Relaxed crystal structures

MgSiO3 (P21/c), relaxed in r2SCAN:
{"group": "P2_1/c", "cell": {"a": 7.121, "b": 6.191, "c": 5.268, "beta": 108.41}, "sites": [["Mg", "4e", 0.5742, 0.9086, 0.2812], ["Si", "4e", 0.1749, -0.0149, 0.0679], ["O", "4e", 0.0054, 0.1458, 0.8618], ["O", "4e", 0.3366, 0.1125, 0.3183], ["O", "4e", 0.3264, 0.8768, 0.9305]]}
